Relaxed point defects in Co3Ni2 (R-3m)

Each is one defect in a periodic cell, named by the atoms that it adds and removes. Nearby atoms may have rearranged, and its site needn't be the most stable one. Unless it was free, the lattice is the bulk crystal's, which may come from another functional.

One interstitial F atom (Co39FNi26, net moment 91.7 μB), relaxed in r2SCAN with the lattice free:
66
Lattice="8.6926 2.1509 0 -14.9016 4.3017 0 -24.8361 7.1696 10.1834" pbc="T T T"
Co 0.013 0.026 0
Co -3.755 2.146 0
Co 6.209 2.149 0.024
Co -6.217 2.154 0.03
Co 1.251 2.154 0.03
Co -9.916 4.276 0
Co 0 4.29 0.03
Co -1.288 2.129 0.072
Co 3.767 2.12 0.072
Co -7.445 4.351 0.072
Co -11.176 3.578 2.026
Co -8.688 3.562 2.024
Co -6.21 3.594 2.041
Co -3.73 3.586 2.026
Co -1.25 3.576 2.041
Co 1.242 3.583 2.042
Co 3.705 3.59 2.024
Co -17.411 5.733 2.034
Co -14.885 5.749 2.024
Co -12.408 5.73 2.041
Co -9.921 5.712 2.034
Co -4.962 5.736 2.026
Co -7.438 5.757 2.034
Ni -8.684 4.965 4.001
Ni -16.102 5.051 4.001
Ni -9.984 7.187 4.001
Ni -13.645 5.017 4.06
Ni -11.17 5.012 4.063
Ni -6.208 5.025 4.063
Ni -3.725 5.017 4.065
Ni -1.249 5.005 4.06
Ni -22.346 7.16 4.058
Ni -19.876 7.18 4.06
Ni -17.392 7.165 4.063
Ni -14.897 7.178 4.058
Ni -12.428 7.167 4.058
Ni -8.692 6.451 5.773
Ni -14.881 4.307 6.092
Ni -21.104 6.437 6.095
Ni -11.197 6.447 6.088
Ni -18.643 6.466 6.092
Ni -16.136 6.471 6.088
Ni -13.675 6.452 6.095
Ni -27.308 8.604 6.107
Ni -24.841 8.581 6.092
Ni -22.338 8.586 6.088
Ni -19.876 8.611 6.107
Ni -17.389 8.591 6.107
Ni -14.893 8.614 6.095
F -23.594 10.753 7.631
Co -26.087 7.811 8.144
Co -21.084 7.795 8.134
Co -23.577 7.89 8.138
Co -18.686 7.93 8.144
Co -13.66 7.885 8.128
Co -16.079 7.953 8.134
Co -29.816 10.048 8.138
Co -27.411 10.058 8.134
Co -19.8 10.065 8.144
Co -26.082 12.169 8.138
Co -25.148 9.854 8.261
Co -22.039 9.857 8.261
Co -32.288 10.397 8.261
Co -37.248 11.472 10.174
Co -29.808 11.474 10.174
Co -27.32 11.463 10.174
